Hexagonal NbCuAg from first principles

NbCuAg was derived from NbCu2 (P6/mmm; itself a constructed crystal) by replacing 50% of the Cu by Ag in an ordered pattern.

We optimised the atoms and lattice with plane-wave r2SCAN in our DFT code, keeping the symmetry. We then ran RPA@r2SCAN (VASP) on the result. For comparison we relaxed it with the hybrid HSE06 (our DFT code) and PBEsol (our DFT code).

Computing times, on virtual CPUs of a shared AMD EPYC server
Method | k-points | One run
r2SCAN (our DFT code) | 10×10×7 | 39 s on 1 CPU
r2SCAN (VASP) | 10×10×7 | not given
PBEsol (our DFT code) | 10×10×7 | 22 s on 1 CPU
rSCAN (GPAW) | 10×10×7 | not given
r2SCAN-L (VASP) | 10×10×7 | not given
HSE06 (our DFT code) | 8×8×6 | 32 s on 6 CPUs
RPA@r2SCAN (VASP) | n/a | not given
PBEsol+DMFT (w2dynamics) | 14×14×10 | not given
One run is the wall time to compute the 6-atom cell from scratch, at fixed geometry with those k-points, plus any analysis of its bands, orbitals and charges, which differs between methods. The RPA's time for a cell covers about twenty starts of its program, on the primitive cell and several k-meshes, which count as one run. DMFT's k-points and times are for primitive cells, which can have fewer atoms, and one run covers its bands and all the iterations of its loop.

The RPA's numerical error is about 5 meV per atom in a crystal with a clear gap and 15 in one without, or at times three times that, so it doesn't resolve smaller differences. HSE06 tends to make a metal's bands too wide and its moments too large, so a GGA is often nearer to measurement. The density of states is a broadened average over interpolated bands, and can be 20% or more from the value at the Fermi level itself.

Hexagonal, P63/mmc (No. 194), with a = 4.488 Å, c = 5.267 Å
Ag 2c (1/3, 2/3, 1/4)
Cu 2d (2/3, 1/3, 1/4)
Nb 2a (0, 0, 0)

Formation energy (eV/atom): r2SCAN gives 0.154, HSE06 gives 0.188, PBEsol gives 0.107, RPA@r2SCAN gives 0.140
Volume per atom (Å³): r2SCAN gives 15.31, HSE06 gives 15.36, PBEsol gives 14.97
Bulk modulus (GPa): HSE06 gives 155, PBEsol gives 171
Density of states within 0.4 eV of E_F (states/eV per atom): r2SCAN gives 0.34, HSE06 gives 0.35, PBEsol gives 0.37
Shear modulus (GPa): HSE06 gives 74, PBEsol gives 78
Debye temperature from elasticity (K): HSE06 gives 373, PBEsol gives 382

It has no band gap in r2SCAN, and the states at the Fermi level are mainly Nb d. It has none in HSE06 either. The machine-learned potential MACE-MPA-0 disagrees on the shear modulus, giving 49 GPa. Dynamical mean-field theory (PBEsol+DMFT in w2dynamics; U = 3 eV and J = 0.48 eV on Nb d) describes the paramagnet at 600 K. Such results depend on U and J. The paramagnet is a Fermi liquid. It has a mass enhancement of 1.1 and no large unscreened d moment.

At 0 K, r2SCAN finds no imaginary vibration at the zone centre. In r2SCAN it is unstable against its elements. In RPA@r2SCAN (VASP), at the r2SCAN geometry, this crystal's energy of mixing from NbCu2 and NbAg2 in the P6/mmm structure is 28.5 meV/atom.